Relaxed structures: Co(0001) on ZnAl2O4(001) (spinel structure)

The metal film is strained to fit the substrate, and the learned potential PET-MAD placed it. DFT then relaxed the substrate's upper half and the film's two nearest planes, with the rest of the film rigid.

The substrate's slab alone (16 Al, 32 O and 8 Zn atoms), relaxed in r2SCAN+rVV10:
56
Lattice="5.7007 5.7007 0 -5.7007 5.7007 0 0 0 25.2262" pbc="T T F"
O 0.001 2.979 5.5
O -0.003 11.272 5.501
O 0.003 5.433 5.569
O -0.006 8.817 5.57
Zn -1.383 1.423 5.756
Zn 1.392 1.43 5.75
O -2.764 3.028 5.759
O 2.761 3.028 5.777
Al -1.383 4.301 5.815
Al 1.389 4.306 5.831
O -2.939 5.522 5.758
O 2.937 5.52 5.778
Al -1.391 9.946 5.832
Al 1.381 9.949 5.815
Zn 0 7.126 6.504
O -4.108 4.261 7.643
O -1.594 4.288 7.643
O 1.598 4.288 7.665
O 4.101 4.26 7.666
Al -2.83 5.699 7.75
Al 2.831 5.701 7.784
O -4.069 7.121 7.783
O -1.552 7.122 7.805
O 1.55 7.128 7.806
O 4.068 7.128 7.785
Al -2.833 8.549 7.783
Al 2.829 8.551 7.751
Zn 0 4.276 8.729
Zn 0 9.976 8.729
Al -1.426 1.445 9.673
O -2.847 5.826 9.652
O 2.849 5.907 9.673
Al -4.274 7.106 9.673
Al -1.424 7.105 9.706
Al 1.424 7.147 9.706
O -2.848 8.344 9.673
O 2.847 8.425 9.652
O 0.013 0.173 9.793
O -0.013 2.676 9.792
O -0.013 5.868 9.816
O 0.013 8.382 9.815
Zn -2.85 4.275 10.951
Al -0.029 2.886 11.626
Al -0.023 5.657 11.644
Al 0.026 8.595 11.643
Al 0.031 11.367 11.627
O -1.246 1.341 11.679
O 1.247 1.512 11.68
Zn 2.848 2.89 11.702
Zn 2.857 5.665 11.703
O 1.248 7.037 11.697
O -1.247 7.217 11.698
O -1.157 4.273 11.886
O 1.159 9.98 11.886
O 1.298 4.273 11.957
O -1.297 9.983 11.956

The strained film alone (48 Co atoms), relaxed in r2SCAN+rVV10:
48
Lattice="5.7007 5.7007 0 -5.7007 5.7007 0 0 0 25.2262" pbc="T T F"
Co 0.604 1.767 14.095
Co -1.773 2.245 14.096
Co 2.498 3.668 14.095
Co 0.124 4.142 14.097
Co -2.25 4.621 14.095
Co -4.627 5.089 14.095
Co 4.4 5.567 14.096
Co 2.026 6.04 14.093
Co -0.349 6.516 14.095
Co -2.722 6.995 14.095
Co 1.55 8.415 14.096
Co -0.826 8.894 14.096
Co -0.293 0.761 16.047
Co 1.604 2.661 16.047
Co -0.769 3.137 16.048
Co -3.142 3.61 16.047
Co 3.509 4.561 16.047
Co 1.134 5.038 16.047
Co -1.243 5.511 16.047
Co -3.617 5.987 16.046
Co 3.03 6.934 16.046
Co 0.654 7.413 16.047
Co -1.72 7.886 16.048
Co 0.181 9.787 16.047
Co 0.614 1.753 18.049
Co -1.761 2.228 18.049
Co 2.515 3.653 18.049
Co 0.139 4.128 18.049
Co -2.236 4.603 18.049
Co -4.611 5.078 18.049
Co 4.415 5.554 18.049
Co 2.04 6.029 18.049
Co -0.336 6.504 18.049
Co -2.711 6.979 18.049
Co 1.565 8.404 18.049
Co -0.811 8.879 18.049
Co -0.811 1.278 20.053
Co 1.09 3.178 20.053
Co -1.286 3.653 20.053
Co -3.661 4.128 20.053
Co 2.99 5.078 20.053
Co 0.615 5.554 20.053
Co -1.761 6.029 20.053
Co -4.136 6.504 20.053
Co 2.515 7.454 20.053
Co 0.139 7.929 20.053
Co -2.236 8.404 20.053
Co -0.336 10.304 20.053
